Relaxed surfaces of Ca2SnGeSi2O10 (P-1)

Miller indices refer to the conventional cell with roughly a = 5.5 Å, b = 5.5 Å, c = 7.0 Å, alpha = 104.0°, beta = 104.0°, gamma = 106.2°. A slab's termination, or an adsorbate's site, needn't be the most stable one. Unless it was free, the lattice is the bulk crystal's, which may come from another functional.

A (110) slab (8 Ca, 4 Ge, 40 O, 8 Si and 4 Sn atoms), relaxed in r2SCAN:
64
Lattice="6.9764 0 0 -0.1875 8.7494 0 0 0 26.3784" pbc="T T F"
O 1.784 0.787 7.682
O 4.998 8.105 7.693
O 0.324 6.484 8.05
O 3.836 2.626 8.165
O 6.02 3.833 8.263
O 2.773 5.143 8.279
Ca 2.697 7.596 8.344
Ca 6.176 1.426 8.395
Si 5.926 7.213 8.646
Si 2.543 1.742 8.703
Sn 0.833 4.668 8.739
Ge 4.321 4.3 8.799
O 1.417 2.795 9.323
O 4.975 6.036 9.342
O 6.521 8.29 9.735
O 3.229 0.738 9.83
O 4.032 3.905 10.562
O 0.626 5.073 10.678
O 5.988 2.07 10.955
O 2.297 7.13 10.986
Ge 3.018 0.143 11.596
Sn 6.518 0.172 11.651
O 1.389 0.864 11.723
Si 4.778 2.902 11.655
Ca 4.526 5.994 11.703
Si 1.203 6.175 11.748
O 4.484 8.227 11.697
Ca 1.386 3.102 11.752
O 3.625 1.939 12.293
O -0.063 7.025 12.328
O 5.374 3.965 12.732
O 1.966 5.225 12.84
O 2.555 8.265 13.538
O 6.311 0.775 13.647
O 1.084 2.801 14.086
O 4.584 6.465 14.051
Ca 3.323 1.638 14.626
Si 3.318 7.314 14.631
Si 6.907 1.837 14.723
O 3.319 3.876 14.655
Sn 5.167 4.568 14.727
O 0.037 5.262 14.681
Ca -0.005 7.495 14.675
Ge 1.69 4.597 14.782
O 5.696 2.67 15.424
O 2.224 6.359 15.392
O 3.895 8.416 15.7
O 0.676 0.835 15.816
O 1.479 4.002 16.548
O 4.976 5.199 16.644
O 6.522 7.453 17.037
O 3.292 1.945 17.056
Sn 3.875 0.072 17.64
Ge 0.387 0.44 17.579
Si 2.165 2.998 17.675
Si 5.571 6.277 17.733
Ca 5.509 3.314 17.983
Ca 1.824 5.893 18.035
O 5.665 0.907 18.115
O 1.748 8.346 18.099
O 0.872 2.114 18.213
O 4.197 7.006 18.329
O 2.924 3.953 18.696
O 6.499 5.384 18.685
